Relaxed structures: P63/mmc BN(0001) on F-43m AlSb(111)B

12 cells of BN(0001) on 4 of AlSb(111)B, with [01-10] along [10-1]; the film is strained by +0.6% and +0.6% in the plane and +0.6% along its normal. The learned potential PET-MAD placed the film on the substrate, for up to three pairs of terminations. DFT then relaxed up to 6 Å on each side of the interface, with the rest of the substrate held and the rest of the film rigid, and the same atoms of each slab alone.

The interface (28 Al, 72 B, 72 N and 28 Sb atoms), relaxed in r2SCAN+rVV10:
200
Lattice="8.7189 0 0 4.3594 7.5508 0 0 0 56" pbc="T T F"
Sb 4.366 0.295 7.056
Al 8.725 2.696 7.098
Sb 2.45 3.615 7.054
Sb 6.287 3.62 7.056
Al 6.704 6.192 7.095
Al 10.739 6.187 7.102
Sb 4.363 7.543 7.188
Al 4.37 0.004 9.742
Al 2.187 3.78 9.74
Al 6.548 3.781 9.74
Al 0.009 0.005 9.896
Sb 2.207 1.273 10.705
Sb 6.532 1.274 10.705
Sb 4.367 5.019 10.704
Sb 8.728 5.04 10.682
Al 2.18 1.258 13.359
Al 6.539 1.258 13.359
Al 4.359 5.034 13.359
Al 8.719 5.034 13.359
Sb 4.359 2.517 14.249
Sb 8.719 2.517 14.249
Sb 6.539 6.292 14.249
Sb 10.899 6.292 14.249
Al 4.359 2.517 16.919
Al 8.719 2.517 16.919
Al 6.539 6.292 16.919
Al 10.899 6.292 16.919
Sb 0 0 17.809
Sb 4.359 0 17.809
Sb 2.18 3.775 17.809
Sb 6.539 3.775 17.809
Al 0 0 20.478
Al 4.359 0 20.478
Al 2.18 3.775 20.478
Al 6.539 3.775 20.478
Sb 2.18 1.258 21.368
Sb 6.539 1.258 21.368
Sb 4.359 5.034 21.368
Sb 8.719 5.034 21.368
Al 2.18 1.258 24.038
Al 6.539 1.258 24.038
Al 4.359 5.034 24.038
Al 8.719 5.034 24.038
Sb 4.36 2.506 24.866
Sb 6.549 6.299 24.861
Sb 10.889 6.299 24.864
Sb 8.72 2.521 25.115
Al 4.361 2.36 27.496
Al 6.664 6.372 27.491
Al 10.762 6.375 27.492
Al 8.717 2.533 27.912
Sb 2.31 3.851 28.473
Sb 6.41 3.851 28.483
Sb 4.353 7.426 28.468
Sb 8.713 7.547 28.726
Al 4.352 5.058 29.717
N 4.293 5.076 32.024
B 3.55 3.795 32.207
B 5.773 5.075 32.217
B 12.272 6.358 32.212
B 1.386 0.046 32.27
B 5.739 0.046 32.286
N 8.65 0.041 32.302
N 2.111 1.3 32.283
B 3.564 1.294 32.29
N 6.471 1.302 32.285
B 7.923 1.303 32.289
N 4.29 2.56 32.26
B 5.747 2.558 32.273
N 8.65 2.558 32.294
B 10.102 2.556 32.287
N 6.471 3.819 32.314
B 7.927 3.817 32.295
N 10.831 3.817 32.3
N 8.651 5.075 32.287
B 10.101 5.075 32.268
N 6.472 6.334 32.264
B 7.931 6.337 32.291
N 10.832 6.334 32.255
N 4.292 0.043 32.358
N 1.363 0.063 35.557
B 4.269 0.065 35.557
N 5.722 0.063 35.561
B 8.629 0.066 35.554
B 2.086 1.324 35.557
N 3.539 1.322 35.56
B 6.448 1.322 35.558
N 7.901 1.323 35.559
B 4.265 2.58 35.556
N 5.718 2.579 35.557
B 8.624 2.583 35.557
N 10.077 2.581 35.558
N 3.539 3.84 35.551
B 6.445 3.837 35.553
N 7.897 3.842 35.559
B 10.804 3.839 35.554
B 4.269 5.096 35.556
N 5.721 5.098 35.551
B 8.628 5.098 35.557
N 10.082 5.1 35.557
B 6.45 6.356 35.556
N 7.903 6.357 35.56
B 10.81 6.357 35.556
N 12.264 6.356 35.552
B 1.354 0.07 38.803
N 4.26 0.07 38.803
B 5.713 0.07 38.803
N 8.62 0.07 38.803
N 2.08 1.328 38.803
B 3.534 1.328 38.803
N 6.44 1.328 38.803
B 7.893 1.328 38.803
N 4.26 2.587 38.803
B 5.713 2.587 38.803
N 8.62 2.587 38.803
B 10.073 2.587 38.803
B 3.534 3.845 38.803
N 6.44 3.845 38.803
B 7.893 3.845 38.803
N 10.799 3.845 38.803
N 4.26 5.103 38.803
B 5.713 5.103 38.803
N 8.62 5.103 38.803
B 10.073 5.103 38.803
N 6.44 6.362 38.803
B 7.893 6.362 38.803
N 10.799 6.362 38.803
B 12.252 6.362 38.803
N 1.354 0.07 42.057
B 4.26 0.07 42.057
N 5.713 0.07 42.057
B 8.62 0.07 42.057
B 2.08 1.328 42.057
N 3.534 1.328 42.057
B 6.44 1.328 42.057
N 7.893 1.328 42.057
B 4.26 2.587 42.057
N 5.713 2.587 42.057
B 8.62 2.587 42.057
N 10.073 2.587 42.057
N 3.534 3.845 42.057
B 6.44 3.845 42.057
N 7.893 3.845 42.057
B 10.799 3.845 42.057
B 4.26 5.103 42.057
N 5.713 5.103 42.057
B 8.62 5.103 42.057
N 10.073 5.103 42.057
B 6.44 6.362 42.057
N 7.893 6.362 42.057
B 10.799 6.362 42.057
N 12.252 6.362 42.057
B 1.354 0.053 45.446
N 4.26 0.053 45.446
B 5.713 0.053 45.446
N 8.619 0.053 45.446
N 2.08 1.312 45.446
B 3.534 1.311 45.446
N 6.44 1.312 45.446
B 7.893 1.311 45.446
N 4.26 2.57 45.446
B 5.713 2.57 45.446
N 8.619 2.57 45.446
B 10.073 2.57 45.446
B 3.534 3.828 45.446
N 6.44 3.829 45.446
B 7.893 3.828 45.446
N 10.799 3.829 45.446
N 4.26 5.087 45.446
B 5.713 5.087 45.446
N 8.619 5.087 45.446
B 10.073 5.087 45.446
N 6.44 6.346 45.446
B 7.893 6.345 45.446
N 10.799 6.346 45.446
B 12.253 6.345 45.446
N 1.365 0.066 48.775
B 4.271 0.066 48.774
N 5.724 0.066 48.775
B 8.631 0.066 48.774
B 2.092 1.324 48.774
N 3.545 1.324 48.775
B 6.451 1.324 48.774
N 7.904 1.324 48.775
B 4.271 2.583 48.774
N 5.724 2.583 48.775
B 8.631 2.583 48.774
N 10.084 2.583 48.775
N 3.545 3.841 48.775
B 6.451 3.841 48.774
N 7.904 3.841 48.775
B 10.81 3.841 48.774
B 4.271 5.1 48.774
N 5.724 5.1 48.775
B 8.631 5.1 48.774
N 10.084 5.1 48.775
B 6.451 6.358 48.774
N 7.904 6.358 48.775
B 10.81 6.358 48.774
N 12.264 6.358 48.775

The strained slab of P63/mmc BN(0001) alone (72 B and 72 N atoms), relaxed in r2SCAN+rVV10:
144
Lattice="8.7189 0 0 4.3594 7.5508 0 0 0 30.24" pbc="T T F"
B 1.348 0.072 6.771
N 4.253 0.072 6.771
B 5.707 0.073 6.772
N 8.614 0.072 6.772
N 2.074 1.332 6.772
B 3.527 1.331 6.772
N 6.434 1.331 6.771
B 7.887 1.331 6.771
N 4.254 2.589 6.771
B 5.707 2.589 6.772
N 8.613 2.589 6.772
B 10.067 2.59 6.771
B 3.528 3.847 6.771
N 6.433 3.848 6.771
B 7.887 3.848 6.771
N 10.793 3.848 6.772
N 4.253 5.106 6.772
B 5.707 5.106 6.772
N 8.614 5.106 6.771
B 10.067 5.106 6.772
N 6.434 6.365 6.771
B 7.887 6.364 6.772
N 10.793 6.365 6.771
B 12.247 6.364 6.771
N 1.336 0.078 10.119
B 4.242 0.077 10.119
N 5.695 0.078 10.118
B 8.601 0.077 10.119
B 2.062 1.337 10.118
N 3.515 1.335 10.119
B 6.422 1.336 10.119
N 7.875 1.336 10.119
B 4.242 2.594 10.119
N 5.695 2.594 10.119
B 8.602 2.595 10.119
N 10.055 2.595 10.119
N 3.515 3.853 10.119
B 6.421 3.853 10.118
N 7.875 3.853 10.119
B 10.781 3.854 10.119
B 4.242 5.111 10.119
N 5.695 5.111 10.119
B 8.601 5.111 10.119
N 10.054 5.112 10.119
B 6.421 6.37 10.118
N 7.874 6.37 10.119
B 10.781 6.37 10.119
N 12.234 6.37 10.119
B 1.334 0.082 13.496
N 4.24 0.082 13.496
B 5.694 0.082 13.496
N 8.6 0.082 13.496
N 2.061 1.34 13.496
B 3.514 1.34 13.496
N 6.42 1.34 13.496
B 7.873 1.34 13.496
N 4.24 2.599 13.496
B 5.694 2.599 13.496
N 8.6 2.599 13.496
B 10.053 2.599 13.496
B 3.514 3.857 13.496
N 6.42 3.857 13.496
B 7.873 3.857 13.496
N 10.78 3.857 13.496
N 4.24 5.116 13.496
B 5.694 5.116 13.496
N 8.6 5.116 13.496
B 10.053 5.116 13.496
N 6.42 6.374 13.496
B 7.873 6.374 13.496
N 10.78 6.374 13.496
B 12.233 6.374 13.496
N 1.334 0.082 16.751
B 4.24 0.082 16.751
N 5.694 0.082 16.751
B 8.6 0.082 16.751
B 2.061 1.34 16.751
N 3.514 1.34 16.751
B 6.42 1.34 16.751
N 7.873 1.34 16.751
B 4.24 2.599 16.751
N 5.694 2.599 16.751
B 8.6 2.599 16.751
N 10.053 2.599 16.751
N 3.514 3.857 16.751
B 6.42 3.857 16.751
N 7.873 3.857 16.751
B 10.78 3.857 16.751
B 4.24 5.116 16.751
N 5.694 5.116 16.751
B 8.6 5.116 16.751
N 10.053 5.116 16.751
B 6.42 6.374 16.751
N 7.873 6.374 16.751
B 10.78 6.374 16.751
N 12.233 6.374 16.751
B 1.334 0.065 20.14
N 4.24 0.066 20.139
B 5.694 0.065 20.14
N 8.6 0.066 20.139
N 2.06 1.324 20.139
B 3.514 1.323 20.14
N 6.42 1.324 20.139
B 7.874 1.323 20.14
N 4.24 2.583 20.139
B 5.694 2.582 20.14
N 8.6 2.583 20.139
B 10.053 2.582 20.14
B 3.514 3.84 20.14
N 6.42 3.841 20.139
B 7.873 3.84 20.14
N 10.779 3.841 20.139
N 4.24 5.099 20.139
B 5.694 5.099 20.14
N 8.6 5.099 20.139
B 10.053 5.099 20.14
N 6.42 6.358 20.139
B 7.873 6.357 20.14
N 10.779 6.358 20.139
B 12.233 6.357 20.14
N 1.345 0.078 23.469
B 4.252 0.078 23.468
N 5.705 0.078 23.469
B 8.611 0.078 23.468
B 2.072 1.336 23.468
N 3.525 1.337 23.469
B 6.431 1.336 23.468
N 7.884 1.337 23.469
B 4.252 2.595 23.468
N 5.705 2.595 23.469
B 8.611 2.595 23.468
N 10.064 2.595 23.469
N 3.525 3.853 23.469
B 6.431 3.853 23.468
N 7.884 3.853 23.469
B 10.791 3.853 23.468
B 4.252 5.112 23.468
N 5.705 5.112 23.469
B 8.611 5.112 23.468
N 10.064 5.112 23.469
B 6.431 6.37 23.468
N 7.884 6.37 23.469
B 10.791 6.37 23.468
N 12.244 6.37 23.469

The interface (28 Al, 72 B, 72 N and 28 Sb atoms), relaxed in r2SCAN+rVV10:
200
Lattice="8.7189 0 0 4.3594 7.5508 0 0 0 60.48" pbc="T T F"
Sb 10.893 6.286 7.902
Al 10.906 4.044 9.597
Al 8.959 7.416 9.598
Al 12.836 7.406 9.587
Sb 2.177 1.254 10.122
Al 6.551 3.777 10.528
Sb 6.549 1.226 10.818
Sb 4.338 5.048 10.82
Sb 8.759 5.053 10.822
Al 2.179 1.258 13.086
Al 6.539 1.267 13.455
Al 4.367 5.029 13.456
Al 8.71 5.029 13.458
Sb 4.359 2.517 14.237
Sb 8.719 2.517 14.237
Sb 6.539 6.292 14.237
Sb 10.899 6.292 14.237
Al 4.359 2.517 16.906
Al 8.719 2.517 16.906
Al 6.539 6.292 16.906
Al 10.899 6.292 16.906
Sb 0 0 17.796
Sb 4.359 0 17.796
Sb 2.18 3.775 17.796
Sb 6.539 3.775 17.796
Al 0 0 20.466
Al 4.359 0 20.466
Al 2.18 3.775 20.466
Al 6.539 3.775 20.466
Sb 2.18 1.258 21.356
Sb 6.539 1.258 21.356
Sb 4.359 5.034 21.356
Sb 8.719 5.034 21.356
Al 2.18 1.258 24.025
Al 6.539 1.258 24.025
Al 4.359 5.034 24.025
Al 8.719 5.034 24.025
Sb 4.359 2.517 24.915
Sb 8.719 2.517 24.915
Sb 6.539 6.292 24.915
Sb 10.899 6.292 24.915
Al 4.376 2.528 27.583
Al 8.705 2.53 27.584
Al 6.545 6.278 27.586
Al 10.909 6.297 27.606
Sb 6.543 3.779 28.431
Sb 0.04 0.026 28.483
Sb 4.339 0.02 28.492
Sb 2.18 3.744 28.49
Al 6.532 3.78 31.074
Al 10.896 4.46 31.066
Al 9.319 7.214 31.07
Al 12.492 7.217 31.054
Sb 6.557 1.358 32.281
Sb 4.435 5.004 32.274
Sb 8.629 4.987 32.287
N 0.749 1.203 35.881
B 2.202 1.201 35.883
N 5.106 1.2 35.905
B 6.559 1.2 35.903
N 2.929 2.459 35.881
B 4.382 2.46 35.894
N 7.287 2.459 35.907
B 8.74 2.461 35.895
B 2.202 3.718 35.894
N 5.109 3.718 35.9
B 6.562 3.718 35.904
N 9.468 3.718 35.902
N 2.928 4.976 35.907
B 4.381 4.977 35.902
N 7.288 4.976 35.903
B 8.742 4.977 35.903
N 5.107 6.236 35.905
B 6.56 6.234 35.895
N 9.469 6.235 35.91
B 10.922 6.235 35.908
B 4.381 7.495 35.898
N 7.287 7.492 35.883
B 8.741 7.492 35.897
N 11.648 7.494 35.907
B 0.747 1.207 39.194
N 2.2 1.207 39.194
B 5.107 1.208 39.195
N 6.56 1.209 39.197
B 2.926 2.465 39.195
N 4.379 2.467 39.195
B 7.286 2.467 39.195
N 8.739 2.466 39.195
N 2.201 3.724 39.196
B 5.107 3.725 39.195
N 6.56 3.726 39.196
B 9.466 3.725 39.195
B 2.927 4.983 39.196
N 4.38 4.983 39.197
B 7.287 4.984 39.195
N 8.74 4.983 39.197
B 5.106 6.242 39.195
N 6.559 6.242 39.195
B 9.466 6.241 39.196
N 10.92 6.242 39.197
N 4.379 7.5 39.196
B 7.287 7.5 39.195
N 8.74 7.5 39.196
B 11.645 7.5 39.196
N 0.739 1.226 42.491
B 2.192 1.226 42.491
N 5.098 1.226 42.491
B 6.551 1.226 42.491
N 2.918 2.484 42.491
B 4.372 2.484 42.491
N 7.278 2.484 42.491
B 8.731 2.484 42.491
B 2.192 3.743 42.491
N 5.098 3.743 42.491
B 6.551 3.743 42.491
N 9.457 3.743 42.491
N 2.918 5.001 42.491
B 4.372 5.001 42.491
N 7.278 5.001 42.491
B 8.731 5.001 42.491
N 5.098 6.26 42.491
B 6.551 6.26 42.491
N 9.457 6.26 42.491
B 10.911 6.26 42.491
B 4.372 7.518 42.491
N 7.278 7.518 42.491
B 8.731 7.518 42.491
N 11.637 7.518 42.491
B 0.739 1.226 45.745
N 2.192 1.226 45.745
B 5.098 1.226 45.745
N 6.551 1.226 45.745
B 2.918 2.484 45.745
N 4.372 2.484 45.745
B 7.278 2.484 45.745
N 8.731 2.484 45.745
N 2.192 3.743 45.745
B 5.098 3.743 45.745
N 6.551 3.743 45.745
B 9.457 3.743 45.745
B 2.918 5.001 45.745
N 4.372 5.001 45.745
B 7.278 5.001 45.745
N 8.731 5.001 45.745
B 5.098 6.26 45.745
N 6.551 6.26 45.745
B 9.457 6.26 45.745
N 10.911 6.26 45.745
N 4.372 7.518 45.745
B 7.278 7.518 45.745
N 8.731 7.518 45.745
B 11.637 7.518 45.745
N 0.738 1.21 49.134
B 2.192 1.209 49.135
N 5.098 1.21 49.134
B 6.551 1.209 49.135
N 2.918 2.468 49.134
B 4.372 2.468 49.135
N 7.277 2.468 49.134
B 8.731 2.468 49.135
B 2.192 3.726 49.135
N 5.098 3.726 49.134
B 6.551 3.726 49.135
N 9.457 3.726 49.134
N 2.918 4.985 49.134
B 4.372 4.984 49.135
N 7.277 4.985 49.134
B 8.731 4.984 49.135
N 5.098 6.244 49.134
B 6.551 6.243 49.135
N 9.457 6.244 49.134
B 10.911 6.243 49.135
B 4.372 7.501 49.135
N 7.277 7.502 49.134
B 8.731 7.501 49.135
N 11.637 7.502 49.134
B 0.75 1.222 52.463
N 2.203 1.222 52.464
B 5.109 1.222 52.463
N 6.562 1.222 52.464
B 2.93 2.481 52.463
N 4.383 2.481 52.464
B 7.289 2.481 52.463
N 8.742 2.481 52.464
N 2.203 3.739 52.464
B 5.109 3.739 52.463
N 6.562 3.739 52.464
B 9.469 3.739 52.463
B 2.93 4.997 52.463
N 4.383 4.997 52.464
B 7.289 4.997 52.463
N 8.742 4.997 52.464
B 5.109 6.256 52.463
N 6.562 6.256 52.464
B 9.469 6.256 52.463
N 10.922 6.256 52.464
N 4.383 7.514 52.464
B 7.289 7.514 52.463
N 8.742 7.514 52.464
B 11.648 7.514 52.463
